Relaxed structures from a DFT study of MoO2(CH3C(O)CHC(CH2)O)(acac) adsorbed on Mo(321)

They can include metastable forms and reference structures, such as a clean host or a free molecule. Learned potentials proposed many of the starting structures, and made any amorphous part.

A slab (C10H13Mo100O6), relaxed in rev-vdW-DF2 with the first 45 atoms held:
129
Lattice="13.6343 0 0 -5.9991 12.2436 0 0 0 27.5" pbc="T T F"
Mo 0 0 6
Mo 2.363 1.36 6
Mo 4.727 2.721 6
Mo 7.09 4.081 6
Mo 9.453 5.442 6
Mo -1.818 6.802 6
Mo 0.545 8.162 6
Mo 2.909 9.523 6
Mo 5.272 10.883 6
Mo 9.271 0.291 6.841
Mo 11.635 1.652 6.841
Mo 0.364 3.012 6.841
Mo 2.727 4.373 6.841
Mo 5.09 5.733 6.841
Mo 7.453 7.093 6.841
Mo -3.818 8.454 6.841
Mo -1.454 9.814 6.841
Mo 0.909 11.175 6.841
Mo 4.908 0.583 7.683
Mo 7.272 1.943 7.683
Mo 9.635 3.304 7.683
Mo -1.636 4.664 7.683
Mo 0.727 6.025 7.683
Mo 3.09 7.385 7.683
Mo 5.454 8.745 7.683
Mo 7.817 10.106 7.683
Mo -3.454 11.466 7.683
Mo 0.545 0.875 8.525
Mo 2.909 2.235 8.525
Mo 5.272 3.595 8.525
Mo 7.635 4.956 8.525
Mo 9.998 6.316 8.525
Mo -1.272 7.677 8.525
Mo 1.091 9.037 8.525
Mo 3.454 10.397 8.525
Mo 5.817 11.758 8.525
Mo 9.817 1.166 9.366
Mo 12.18 2.526 9.366
Mo 0.909 3.887 9.366
Mo 3.272 5.247 9.366
Mo 5.636 6.608 9.366
Mo 7.999 7.968 9.366
Mo -3.272 9.328 9.366
Mo -0.909 10.689 9.366
Mo 1.454 12.049 9.366
Mo 3.094 0.108 10.212
Mo 5.46 1.476 10.219
Mo 7.817 2.837 10.213
Mo 10.182 4.199 10.216
Mo -1.105 5.549 10.217
Mo 1.273 6.91 10.174
Mo 3.639 8.262 10.212
Mo 6.01 9.629 10.233
Mo -5.277 10.988 10.221
Mo 12.38 0.427 11.077
Mo 1.124 1.775 11.066
Mo 3.485 3.139 11.064
Mo 5.845 4.505 11.073
Mo 8.216 5.862 11.065
Mo -3.072 7.224 11.077
Mo -0.718 8.574 11.059
Mo 1.664 9.942 11.074
Mo 4.034 11.306 11.074
Mo 1.448 4.763 11.849
Mo 8.035 0.707 11.904
Mo 10.376 2.108 11.88
Mo -0.894 3.419 11.897
Mo 3.809 6.127 11.895
Mo 6.185 7.49 11.896
Mo 8.596 8.855 11.934
Mo -2.704 10.252 11.893
Mo -0.329 11.587 11.91
Mo 8.328 3.683 12.736
Mo -0.52 6.389 12.702
Mo 1.811 7.759 12.721
Mo 3.666 0.999 12.774
Mo 5.985 2.345 12.785
Mo 10.71 5.096 12.821
Mo 4.236 9.101 12.789
Mo 6.573 10.509 12.804
Mo -4.702 11.89 12.764
Mo 12.899 1.292 13.482
Mo 1.618 2.65 13.487
Mo 3.95 4.019 13.47
Mo 6.335 5.351 13.464
Mo 8.665 6.642 13.525
Mo 2.195 10.743 13.529
Mo -0.274 9.388 13.588
Mo 4.601 12.163 13.552
Mo -2.451 8.089 13.664
Mo 6.205 0.099 14.222
Mo 8.528 1.536 14.201
Mo 10.808 2.874 14.222
Mo -4.514 9.695 14.232
Mo -2.323 11.128 14.25
Mo -0.305 4.325 14.297
Mo 1.947 5.612 14.343
Mo 6.767 8.351 14.341
Mo 4.33 7 14.411
O 3.576 9.82 14.855
C 10.157 5.287 15.065
Mo 1.841 8.502 15.132
O 0.894 10.355 15.113
H 9.23 5.882 15.386
C 4.505 10.814 15.39
H 9.941 4.317 15.612
C -2.239 5.914 15.572
O 2.784 6.779 15.734
C 5.839 10.22 15.74
C -2.2 7.329 15.782
O -1.243 5.115 15.903
C -1.069 8.238 15.911
O 0.212 7.757 16.02
O 5.473 7.844 16.005
H -3.155 7.74 16.145
H 6.525 11.012 16.066
C 6.127 8.98 16.372
H 2.908 11.893 16.413
C 3.886 11.432 16.641
H -2.337 9.849 16.664
C -1.337 9.409 16.85
H -0.571 10.188 16.766
H 4.545 12.214 17.044
H 3.732 10.663 17.425
H 7.626 7.883 17.474
C 7.066 8.828 17.536
H 7.77 9.671 17.587
H -1.332 9.034 17.889
H 6.483 8.813 18.475

A slab (C10H13Mo100O6), relaxed in rev-vdW-DF2 with the first 45 atoms held:
129
Lattice="13.6343 0 0 -5.9991 12.2436 0 0 0 27.5" pbc="T T F"
Mo 0 0 6
Mo 2.363 1.36 6
Mo 4.727 2.721 6
Mo 7.09 4.081 6
Mo 9.453 5.442 6
Mo -1.818 6.802 6
Mo 0.545 8.162 6
Mo 2.909 9.523 6
Mo 5.272 10.883 6
Mo 9.271 0.291 6.841
Mo 11.635 1.652 6.841
Mo 0.364 3.012 6.841
Mo 2.727 4.373 6.841
Mo 5.09 5.733 6.841
Mo 7.453 7.093 6.841
Mo -3.818 8.454 6.841
Mo -1.454 9.814 6.841
Mo 0.909 11.175 6.841
Mo 4.908 0.583 7.683
Mo 7.272 1.943 7.683
Mo 9.635 3.304 7.683
Mo -1.636 4.664 7.683
Mo 0.727 6.025 7.683
Mo 3.09 7.385 7.683
Mo 5.454 8.745 7.683
Mo 7.817 10.106 7.683
Mo -3.454 11.466 7.683
Mo 0.545 0.875 8.525
Mo 2.909 2.235 8.525
Mo 5.272 3.595 8.525
Mo 7.635 4.956 8.525
Mo 9.998 6.316 8.525
Mo -1.272 7.677 8.525
Mo 1.091 9.037 8.525
Mo 3.454 10.397 8.525
Mo 5.817 11.758 8.525
Mo 9.817 1.166 9.366
Mo 12.18 2.526 9.366
Mo 0.909 3.887 9.366
Mo 3.272 5.247 9.366
Mo 5.636 6.608 9.366
Mo 7.999 7.968 9.366
Mo -3.272 9.328 9.366
Mo -0.909 10.689 9.366
Mo 1.454 12.049 9.366
Mo 3.099 0.107 10.208
Mo 5.464 1.479 10.212
Mo 7.824 2.842 10.212
Mo 10.179 4.197 10.193
Mo -1.098 5.559 10.219
Mo 1.255 6.902 10.204
Mo 3.631 8.257 10.216
Mo 5.999 9.623 10.222
Mo -5.274 10.987 10.218
Mo 12.379 0.414 11.06
Mo 1.131 1.765 11.061
Mo 3.487 3.145 11.061
Mo 5.849 4.505 11.077
Mo 8.223 5.867 11.07
Mo -3.051 7.223 11.065
Mo -0.708 8.572 11.068
Mo 1.661 9.936 11.079
Mo 4.031 11.304 11.066
Mo 8.042 0.723 11.901
Mo 10.389 2.107 11.876
Mo -0.88 3.406 11.88
Mo 1.45 4.77 11.874
Mo 3.803 6.125 11.9
Mo 6.183 7.486 11.896
Mo 8.579 8.864 11.928
Mo -2.701 10.258 11.888
Mo -0.327 11.599 11.911
Mo 3.687 1.003 12.768
Mo 5.991 2.361 12.778
Mo 8.347 3.694 12.75
Mo 10.721 5.074 12.754
Mo -0.5 6.408 12.829
Mo 1.811 7.771 12.756
Mo 4.227 9.092 12.789
Mo 6.566 10.497 12.778
Mo -4.701 11.878 12.767
Mo 12.872 1.23 13.477
Mo 1.663 2.589 13.484
Mo 3.959 4.036 13.487
Mo 6.344 5.358 13.469
Mo 8.664 6.652 13.523
Mo -2.548 8.132 13.538
Mo 2.212 10.761 13.508
Mo -0.268 9.434 13.648
Mo 4.613 12.158 13.564
Mo 6.218 0.132 14.215
Mo 8.568 1.571 14.195
Mo -0.339 4.051 14.199
Mo 10.855 2.911 14.26
Mo 6.759 8.351 14.334
Mo -4.56 9.695 14.259
Mo -2.33 11.125 14.257
Mo 2.015 5.605 14.367
Mo 4.31 6.992 14.427
O 3.579 9.849 14.865
C 10.484 5.455 14.998
O -0.753 5.951 14.976
O 0.945 10.488 15.111
C -2.023 6.408 15.204
Mo 1.834 8.596 15.191
H 9.521 5.919 15.386
C 4.509 10.834 15.409
H 10.561 4.556 15.695
O 2.749 6.843 15.755
C -2.156 7.701 15.752
C -1.026 8.672 15.787
C 5.83 10.233 15.776
O 5.46 7.852 15.994
H 6.522 11.016 16.11
O 0.238 8.128 16.172
H -3.031 7.894 16.383
C 6.118 8.982 16.375
H -2.338 10.326 16.412
H 2.913 11.939 16.41
C -1.376 9.832 16.717
C 3.882 11.466 16.651
H -0.575 10.575 16.777
H 4.548 12.24 17.057
H 7.628 7.865 17.444
H 3.709 10.703 17.438
C 7.063 8.804 17.533
H 7.76 9.65 17.605
H -1.58 9.457 17.738
H 6.482 8.76 18.471

A slab (C10H13Mo100O6), relaxed in rev-vdW-DF2 with the first 45 atoms held:
129
Lattice="13.6343 0 0 -5.9991 12.2436 0 0 0 27.5" pbc="T T F"
Mo 0 0 6
Mo 2.363 1.36 6
Mo 4.727 2.721 6
Mo 7.09 4.081 6
Mo 9.453 5.442 6
Mo -1.818 6.802 6
Mo 0.545 8.162 6
Mo 2.909 9.523 6
Mo 5.272 10.883 6
Mo 9.271 0.291 6.841
Mo 11.635 1.652 6.841
Mo 0.364 3.012 6.841
Mo 2.727 4.373 6.841
Mo 5.09 5.733 6.841
Mo 7.453 7.093 6.841
Mo -3.818 8.454 6.841
Mo -1.454 9.814 6.841
Mo 0.909 11.175 6.841
Mo 4.908 0.583 7.683
Mo 7.272 1.943 7.683
Mo 9.635 3.304 7.683
Mo -1.636 4.664 7.683
Mo 0.727 6.025 7.683
Mo 3.09 7.385 7.683
Mo 5.454 8.745 7.683
Mo 7.817 10.106 7.683
Mo -3.454 11.466 7.683
Mo 0.545 0.875 8.525
Mo 2.909 2.235 8.525
Mo 5.272 3.595 8.525
Mo 7.635 4.956 8.525
Mo 9.998 6.316 8.525
Mo -1.272 7.677 8.525
Mo 1.091 9.037 8.525
Mo 3.454 10.397 8.525
Mo 5.817 11.758 8.525
Mo 9.817 1.166 9.366
Mo 12.18 2.526 9.366
Mo 0.909 3.887 9.366
Mo 3.272 5.247 9.366
Mo 5.636 6.608 9.366
Mo 7.999 7.968 9.366
Mo -3.272 9.328 9.366
Mo -0.909 10.689 9.366
Mo 1.454 12.049 9.366
Mo 3.089 0.112 10.22
Mo 5.463 1.479 10.203
Mo 7.82 2.841 10.214
Mo 10.182 4.191 10.208
Mo -1.085 5.556 10.205
Mo 1.272 6.917 10.215
Mo 3.638 8.277 10.219
Mo 6.005 9.639 10.213
Mo -5.271 10.998 10.225
Mo 12.4 0.426 11.068
Mo 1.122 1.774 11.065
Mo 3.485 3.129 11.054
Mo 5.851 4.506 11.096
Mo 8.193 5.878 11.095
Mo -3.066 7.224 11.073
Mo -0.7 8.577 11.068
Mo 1.659 9.945 11.06
Mo 4.036 11.303 11.068
Mo 7.994 0.696 11.873
Mo 10.358 2.054 11.934
Mo -0.892 3.42 11.905
Mo 1.458 4.768 11.884
Mo 3.821 6.149 11.9
Mo 6.204 7.537 11.921
Mo 8.565 8.875 11.897
Mo -2.72 10.217 11.881
Mo -0.393 11.566 11.871
Mo 3.653 0.974 12.746
Mo 10.806 5.065 12.739
Mo 6.036 2.308 12.764
Mo 8.43 3.712 12.778
Mo -0.504 6.419 12.781
Mo 1.826 7.784 12.757
Mo 4.175 9.155 12.771
Mo 6.555 10.506 12.787
Mo -4.684 11.852 12.771
Mo 12.886 1.266 13.474
Mo 1.603 2.607 13.47
Mo 3.918 3.937 13.511
Mo 8.759 6.648 13.539
Mo -2.567 8.052 13.473
Mo -0.224 9.437 13.466
Mo 2.117 10.772 13.464
Mo 4.556 12.109 13.466
Mo 6.233 5.295 13.586
Mo 4.331 6.985 14.243
Mo 6.721 8.38 14.221
Mo -4.547 9.657 14.213
Mo 6.184 0.222 14.345
Mo 10.848 2.959 14.308
Mo -0.351 4.244 14.255
Mo 1.975 5.598 14.285
Mo 8.581 1.335 14.355
Mo -2.161 11.114 14.413
O 8.014 5.071 14.593
Mo 7.259 3.324 15.272
O 5.202 4.251 15.409
O 9.278 2.801 15.574
O 7.012 1.304 16.109
H 4.492 1.813 16.106
H 2.797 4.912 16.106
C 3.501 5.811 16.073
C 4.875 5.343 16.184
C 4.69 0.753 16.303
H 2.129 1.593 16.407
O -2.387 10.831 16.423
H -4.64 12.224 16.371
C -2.485 12.179 16.406
C 6.047 0.378 16.532
C 2.201 0.558 16.781
H 3.224 6.514 16.872
O 7.407 4.114 17.149
H 1.509 11.15 17.088
C 5.775 5.851 17.155
C 0.539 11.536 17.435
H -0.188 10.714 17.465
C 6.946 5.247 17.599
H 5.454 6.761 17.663
H 2.101 0.585 17.881
H 8.758 6.132 18.293
H 0.671 11.931 18.458
C 7.766 5.867 18.693
H 7.295 6.767 19.107
H 7.929 5.136 19.498

A slab (C10H13Mo100O6), relaxed in rev-vdW-DF2 with the first 45 atoms held:
129
Lattice="13.6343 0 0 -5.9991 12.2436 0 0 0 27.5" pbc="T T F"
Mo 0 0 6
Mo 2.363 1.36 6
Mo 4.727 2.721 6
Mo 7.09 4.081 6
Mo 9.453 5.442 6
Mo -1.818 6.802 6
Mo 0.545 8.162 6
Mo 2.909 9.523 6
Mo 5.272 10.883 6
Mo 9.271 0.291 6.841
Mo 11.635 1.652 6.841
Mo 0.364 3.012 6.841
Mo 2.727 4.373 6.841
Mo 5.09 5.733 6.841
Mo 7.453 7.093 6.841
Mo -3.818 8.454 6.841
Mo -1.454 9.814 6.841
Mo 0.909 11.175 6.841
Mo 4.908 0.583 7.683
Mo 7.272 1.943 7.683
Mo 9.635 3.304 7.683
Mo -1.636 4.664 7.683
Mo 0.727 6.025 7.683
Mo 3.09 7.385 7.683
Mo 5.454 8.745 7.683
Mo 7.817 10.106 7.683
Mo -3.454 11.466 7.683
Mo 0.545 0.875 8.525
Mo 2.909 2.235 8.525
Mo 5.272 3.595 8.525
Mo 7.635 4.956 8.525
Mo 9.998 6.316 8.525
Mo -1.272 7.677 8.525
Mo 1.091 9.037 8.525
Mo 3.454 10.397 8.525
Mo 5.817 11.758 8.525
Mo 9.817 1.166 9.366
Mo 12.18 2.526 9.366
Mo 0.909 3.887 9.366
Mo 3.272 5.247 9.366
Mo 5.636 6.608 9.366
Mo 7.999 7.968 9.366
Mo -3.272 9.328 9.366
Mo -0.909 10.689 9.366
Mo 1.454 12.049 9.366
Mo 3.104 0.119 10.205
Mo 5.465 1.487 10.218
Mo 7.826 2.843 10.226
Mo 10.18 4.191 10.215
Mo -1.105 5.568 10.226
Mo 1.261 6.903 10.198
Mo 3.641 8.265 10.231
Mo 6.005 9.622 10.206
Mo -5.265 10.991 10.196
Mo 12.396 0.404 11.045
Mo 4.032 11.304 11.04
Mo 1.122 1.769 11.059
Mo 3.492 3.147 11.078
Mo 5.863 4.506 11.082
Mo 8.207 5.87 11.088
Mo -3.05 7.223 11.057
Mo -0.707 8.578 11.082
Mo 1.664 9.938 11.081
Mo 8.012 0.731 11.894
Mo 10.387 2.05 11.896
Mo -0.888 3.416 11.887
Mo 1.437 4.765 11.857
Mo 3.83 6.11 11.907
Mo 6.186 7.484 11.929
Mo 8.56 8.865 11.907
Mo -2.708 10.26 11.88
Mo -0.33 11.588 11.926
Mo 6.549 10.526 12.745
Mo -4.698 11.881 12.749
Mo 3.673 1.003 12.758
Mo 5.996 2.344 12.801
Mo 8.342 3.727 12.786
Mo 10.713 5.053 12.775
Mo -0.483 6.424 12.822
Mo 1.827 7.767 12.763
Mo 4.224 9.118 12.778
Mo 12.911 1.211 13.473
Mo 1.601 2.596 13.479
Mo 3.94 4.009 13.464
Mo 8.739 6.742 13.504
Mo -2.535 8.084 13.519
Mo 2.299 10.772 13.509
Mo 4.538 12.12 13.468
Mo 6.41 5.385 13.592
Mo -0.192 9.491 13.588
Mo 6.198 0.133 14.227
Mo 8.551 1.54 14.209
Mo 10.911 2.777 14.222
Mo -0.419 4.093 14.234
Mo -4.584 9.739 14.243
Mo -2.292 11.074 14.219
Mo 1.948 5.557 14.333
Mo 4.277 6.964 14.416
Mo 6.834 8.451 14.359
H 10.827 5.127 14.836
C -3.027 6.275 14.914
O -0.59 6.088 14.978
O 1.113 10.27 15.093
C -1.709 6.882 15.236
Mo 2.167 8.495 15.206
O 5.827 6.162 15.607
H 9.846 6.357 15.711
O 2.792 6.568 15.755
O 4.156 8.523 15.921
H 4.64 11.151 15.895
C 5.369 9.142 16.125
C -1.624 7.949 16.204
C 6.715 6.965 16.285
H 8.124 5.345 16.49
O 0.716 8.02 16.491
H -2.579 8.343 16.557
C 6.428 8.312 16.623
C 5.261 10.562 16.598
H 6.243 11.046 16.676
C -0.48 8.482 16.78
C 7.719 6.18 17.081
H 7.187 8.802 17.238
H 8.538 6.817 17.443
H 0.016 10.451 17.441
H 4.75 10.597 17.579
C -0.545 9.574 17.805
H 7.21 5.745 17.959
H -1.578 9.872 18.025
H -0.06 9.241 18.736

A slab (C10H13Mo100O6), relaxed in rev-vdW-DF2 with the first 45 atoms held:
129
Lattice="13.6343 0 0 -5.9991 12.2436 0 0 0 27.5" pbc="T T F"
Mo 0 0 6
Mo 2.363 1.36 6
Mo 4.727 2.721 6
Mo 7.09 4.081 6
Mo 9.453 5.442 6
Mo -1.818 6.802 6
Mo 0.545 8.162 6
Mo 2.909 9.523 6
Mo 5.272 10.883 6
Mo 9.271 0.291 6.841
Mo 11.635 1.652 6.841
Mo 0.364 3.012 6.841
Mo 2.727 4.373 6.841
Mo 5.09 5.733 6.841
Mo 7.453 7.093 6.841
Mo -3.818 8.454 6.841
Mo -1.454 9.814 6.841
Mo 0.909 11.175 6.841
Mo 4.908 0.583 7.683
Mo 7.272 1.943 7.683
Mo 9.635 3.304 7.683
Mo -1.636 4.664 7.683
Mo 0.727 6.025 7.683
Mo 3.09 7.385 7.683
Mo 5.454 8.745 7.683
Mo 7.817 10.106 7.683
Mo -3.454 11.466 7.683
Mo 0.545 0.875 8.525
Mo 2.909 2.235 8.525
Mo 5.272 3.595 8.525
Mo 7.635 4.956 8.525
Mo 9.998 6.316 8.525
Mo -1.272 7.677 8.525
Mo 1.091 9.037 8.525
Mo 3.454 10.397 8.525
Mo 5.817 11.758 8.525
Mo 9.817 1.166 9.366
Mo 12.18 2.526 9.366
Mo 0.909 3.887 9.366
Mo 3.272 5.247 9.366
Mo 5.636 6.608 9.366
Mo 7.999 7.968 9.366
Mo -3.272 9.328 9.366
Mo -0.909 10.689 9.366
Mo 1.454 12.049 9.366
Mo 3.096 0.115 10.22
Mo 5.456 1.471 10.224
Mo 7.814 2.822 10.223
Mo 10.168 4.188 10.214
Mo -1.087 5.553 10.192
Mo 1.285 6.912 10.181
Mo 3.637 8.28 10.218
Mo 6.01 9.64 10.228
Mo -5.272 11.002 10.224
Mo 8.184 5.851 11.038
Mo -0.725 8.578 11.047
Mo 12.38 0.432 11.085
Mo 1.125 1.784 11.079
Mo 3.487 3.142 11.077
Mo 5.842 4.499 11.069
Mo -3.08 7.225 11.065
Mo 1.641 9.95 11.079
Mo 4.011 11.31 11.088
Mo 8.028 0.709 11.938
Mo 10.372 2.068 11.909
Mo -0.901 3.4 11.875
Mo 1.454 4.771 11.874
Mo 3.828 6.124 11.895
Mo 6.187 7.49 11.854
Mo 8.586 8.859 11.894
Mo -2.716 10.227 11.915
Mo -0.329 11.572 11.927
Mo 10.725 5.02 12.643
Mo -0.534 6.371 12.673
Mo 1.807 7.77 12.743
Mo 4.209 9.107 12.718
Mo 3.654 0.99 12.78
Mo 5.981 2.328 12.799
Mo 8.329 3.682 12.77
Mo 6.554 10.546 12.801
Mo -4.717 11.899 12.779
Mo 12.903 1.385 13.503
Mo 1.622 2.698 13.491
Mo 3.973 4.032 13.484
Mo 6.347 5.364 13.483
Mo 8.646 6.675 13.491
Mo -0.327 9.333 13.55
Mo 4.569 12.148 13.56
Mo -2.565 7.908 13.675
Mo 2.168 10.722 13.651
Mo 6.16 0.067 14.235
Mo 8.54 1.561 14.229
Mo -4.482 9.704 14.207
Mo 10.876 3.061 14.269
Mo -0.369 4.431 14.342
Mo 6.76 8.376 14.252
Mo -2.322 11.076 14.256
Mo 2.002 5.688 14.38
Mo 4.381 7.106 14.37
O 0.699 10.213 15.113
Mo 1.834 8.438 15.173
O 3.185 10.131 15.387
O -2.092 4.988 15.471
C 9.974 6.838 15.519
H 9.21 6.02 15.566
C -2.3 6.322 15.593
C 5.461 10.899 15.627
C -1.26 7.302 15.699
C 4.056 11.168 15.664
O 0.512 5.651 15.792
O 2.96 6.859 15.76
O 5.423 8.401 15.828
C 6.122 9.608 15.924
C 0.181 7.051 16.025
H 6.064 11.731 16.005
H -1.621 8.234 16.153
H 9.745 7.617 16.259
H 8.537 0.306 16.414
C 3.525 12.125 16.711
H 10.23 0.701 16.904
H 7.765 10.469 17.048
C 7.033 9.651 17.141
H 7.573 8.7 17.262
C 0.444 7.342 17.509
H 0.231 8.397 17.746
H 3.347 11.584 17.66
H 1.484 7.113 17.78
H -0.216 6.716 18.136
H 6.446 9.824 18.063

A slab (C10H13Mo100O6), relaxed in rev-vdW-DF2 with the first 45 atoms held:
129
Lattice="13.6343 0 0 -5.9991 12.2436 0 0 0 27.5" pbc="T T F"
Mo 0 0 6
Mo 2.363 1.36 6
Mo 4.727 2.721 6
Mo 7.09 4.081 6
Mo 9.453 5.442 6
Mo -1.818 6.802 6
Mo 0.545 8.162 6
Mo 2.909 9.523 6
Mo 5.272 10.883 6
Mo 9.271 0.291 6.841
Mo 11.635 1.652 6.841
Mo 0.364 3.012 6.841
Mo 2.727 4.373 6.841
Mo 5.09 5.733 6.841
Mo 7.453 7.093 6.841
Mo -3.818 8.454 6.841
Mo -1.454 9.814 6.841
Mo 0.909 11.175 6.841
Mo 4.908 0.583 7.683
Mo 7.272 1.943 7.683
Mo 9.635 3.304 7.683
Mo -1.636 4.664 7.683
Mo 0.727 6.025 7.683
Mo 3.09 7.385 7.683
Mo 5.454 8.745 7.683
Mo 7.817 10.106 7.683
Mo -3.454 11.466 7.683
Mo 0.545 0.875 8.525
Mo 2.909 2.235 8.525
Mo 5.272 3.595 8.525
Mo 7.635 4.956 8.525
Mo 9.998 6.316 8.525
Mo -1.272 7.677 8.525
Mo 1.091 9.037 8.525
Mo 3.454 10.397 8.525
Mo 5.817 11.758 8.525
Mo 9.817 1.166 9.366
Mo 12.18 2.526 9.366
Mo 0.909 3.887 9.366
Mo 3.272 5.247 9.366
Mo 5.636 6.608 9.366
Mo 7.999 7.968 9.366
Mo -3.272 9.328 9.366
Mo -0.909 10.689 9.366
Mo 1.454 12.049 9.366
Mo 3.103 0.113 10.198
Mo 5.45 1.489 10.212
Mo 7.812 2.836 10.214
Mo 10.175 4.197 10.214
Mo -1.097 5.559 10.217
Mo 1.279 6.92 10.215
Mo 3.634 8.269 10.214
Mo 6.01 9.631 10.234
Mo -5.27 10.989 10.209
Mo -0.687 8.579 11.048
Mo 12.391 0.424 11.077
Mo 1.116 1.768 11.073
Mo 3.477 3.146 11.07
Mo 5.842 4.515 11.077
Mo 8.217 5.857 11.063
Mo -3.062 7.217 11.059
Mo 1.683 9.923 11.061
Mo 4.022 11.297 11.084
Mo 7.988 0.727 11.896
Mo 10.386 2.095 11.889
Mo -0.891 3.415 11.897
Mo 1.443 4.777 11.862
Mo 3.787 6.134 11.888
Mo 6.209 7.487 11.909
Mo 8.562 8.843 11.923
Mo -2.714 10.223 11.883
Mo -0.323 11.583 11.9
Mo -0.548 6.4 12.721
Mo -4.653 11.899 12.75
Mo 3.661 0.997 12.762
Mo 5.989 2.359 12.775
Mo 8.365 3.699 12.763
Mo 10.708 5.07 12.77
Mo 1.818 7.763 12.82
Mo 4.27 9.112 12.801
Mo 6.698 10.497 12.811
Mo 6.305 5.37 13.445
Mo 12.925 1.172 13.541
Mo 1.601 2.622 13.481
Mo 3.961 3.986 13.469
Mo 8.784 6.704 13.55
Mo -2.513 8.048 13.468
Mo -0.239 9.468 13.477
Mo 4.442 12.193 13.499
Mo 2.234 10.73 13.64
Mo 6.126 0.13 14.248
Mo 8.532 1.511 14.219
Mo 10.887 2.912 14.203
Mo -0.398 4.199 14.194
Mo 1.94 5.706 14.334
Mo -2.181 11.072 14.253
Mo 4.297 7.008 14.381
Mo -4.355 9.75 14.364
Mo 6.76 8.26 14.464
O 6.084 11.694 14.595
C 1.422 9.04 15.202
Mo 4.993 10.062 15.163
C 1.563 7.561 15.509
H 0.333 9.296 15.452
O 8.265 7.271 15.603
O 2.772 6.95 15.839
O 5.226 8 15.756
C 2.249 10.104 15.804
C 1.676 11.464 15.81
H -2.877 6.406 16.051
H -0.508 7.372 16.142
C 9.296 8.013 16.149
O 6.838 9.67 16.112
H 0.598 11.454 16.159
H 13.546 0.116 16.346
C 8.07 10.256 16.297
O 3.406 9.855 16.419
H 2.285 12.142 16.431
C 0.494 7.099 16.493
H 0.523 6 16.629
C -4.504 9.341 16.613
C -3.26 7.157 16.76
C -5.571 11.61 16.957
H -2.429 7.773 17.127
H -4.544 11.961 17.128
H -3.66 9.744 17.177
H 0.69 7.553 17.484
H 9.939 6.612 17.617
H 7.544 11.542 17.93
